Computed properties of Pb2AuO2I (R-3m)

Pb2AuO2I was built from Ba2AuO2I (R-3m; itself a constructed crystal) by replacing Ba by Pb.

VASP relaxed the cell in r2SCAN, with PBE PAW potentials (O, I, Au, Pb_d), a 520 eV cutoff, Gaussian smearing of 0.02 eV. That geometry also served for the hybrid HSE06 (VASP). A copy was also relaxed with PBEsol (VASP) and the machine-learned potential MACE-MPA-0.

Computing times, on virtual CPUs of a shared AMD EPYC server
Method | k-points | One run
r2SCAN (VASP) | 7×7×7 | 3 min on 2 CPUs
PBEsol (VASP) | 7×7×7 | 2 min on 1 CPU
LAK (VASP) | 7×7×7 | 10 min on 1 CPU
MGGAC (VASP) | 7×7×7 | 5.2 min on 1 CPU
HSE03 (VASP) | 4×4×4 | 5.7 min on 16 CPUs
HSE06 (VASP) | 4×4×4 | 5.7 min on 16 CPUs
MACE-MPA-0 | n/a | under 1 s on 1 CPU
One run is the wall time to compute the 6-atom cell from scratch, at fixed geometry with those k-points, plus any analysis of its bands, orbitals and charges, which differs between methods.

Spin-orbit coupling is left out of the properties listed below, though the crystal holds I and Pb. The formation energy's elemental references include the I2 molecule.

The crystal is trigonal (R-3m). Its primitive cell in POSCAR format:
Pb2AuO2I
1.0
4.0408 0 0
-2.0204 -3.4994 0
0 2.333 -10.5499
O I Pb Au
2 1 2 1
Direct
0.9364 0.8729 0.8093
0.0636 0.1271 0.1907
0.5 0 0.5
0.7526 0.5052 0.2578
0.2474 0.4948 0.7422
0 0 0

Pb has 3 I at 3.46 and 3 O at 2.44 Å.

At 0 K, PBEsol finds no imaginary vibration at the zone centre.

Property | Method and value
Band gap (eV) | r2SCAN gives 2.02, HSE06 gives 2.60, PBEsol gives 1.64
Formation energy (eV/atom) | r2SCAN gives −0.835, PBEsol gives −0.750, MACE-MPA-0 gives −0.818
Volume per atom (Å³) | r2SCAN gives 24.86, PBEsol gives 24.10, MACE-MPA-0 gives 25.63
Mean static permittivity | PBEsol gives 20.0
Bulk modulus (GPa) | r2SCAN gives 54, PBEsol gives 55, MACE-MPA-0 gives 50
Harmonic-mean electron mass (m_e) | r2SCAN gives 0.470, PBEsol gives 0.435

In r2SCAN the gap is indirect; the valence edge is mainly O p and Au d; the conduction edge is mainly Pb p.